W7Ge (Pm-3)

W7Ge was derived from V7Ge (Pm-3; itself a constructed crystal) by replacing V by W.

Method
Structure relaxed by r2SCAN in our DFT code. Relaxed separately: PBEsol (our DFT code).

Computing times, on virtual CPUs of a shared AMD EPYC server
Method | k-points | One run
r2SCAN (our DFT code) | 8×8×8 | 48 s on 1 CPU
PBEsol (our DFT code) | 8×8×8 | 35 s on 1 CPU
OFR2 (VASP) | 8×8×8 | not given
r2SCAN+SOC (our DFT code) | 8×8×8 | 2.4 min on 12 CPUs
HSE06 (our DFT code) | 7×7×7 | 38 s on 6 CPUs
One run is the wall time to compute the 8-atom cell from scratch, at fixed geometry with those k-points, plus any analysis of its bands, orbitals and charges, which differs between methods.

The resistivity is only the part that phonons cause in a perfect, ordered crystal, by the Boltzmann equation with harmonic phonons and no thermal expansion. In tests, half of 74 compounds measured 1.1 to 2 times r2SCAN's value, or 1.2 to 2.1 times PBEsol's, in part from their defects. A quarter measured more, carbides often several times as much, and a few about a third less than was computed. Spin-orbit coupling is left out, and can matter with W: in tests with Ta, W, Re, Ir and Pt, leaving it out put the resistivity 4 to 36% low.

Structure
The crystal is cubic (Pm-3). Its primitive cell in extended XYZ format, in Å:
8
Lattice="5.0193 0 0 0 5.0193 0 0 0 5.0193" pbc="T T T"
W 0 0 0
W 1.257 0 2.51
W 3.763 0 2.51
W 2.51 1.257 0
W 2.51 3.763 0
W 0 2.51 1.257
W 0 2.51 3.763
Ge 2.51 2.51 2.51

Stability
At 0 K, r2SCAN finds no imaginary vibration in a supercell of 216 atoms. In r2SCAN it is unstable against its elements.

Properties
Property | r2SCAN | PBEsol
Formation energy (eV/atom) | 0.175 | 0.132
Volume per atom (Å³) | 15.81 | 15.62
Resistivity from phonons at 300 K (mean over directions), in μΩ cm | 28.8 | 29.4
Bulk modulus (GPa) | n/a | 296

It has no band gap in r2SCAN, and the states at the Fermi level are mainly W d. It has none in HSE06 either.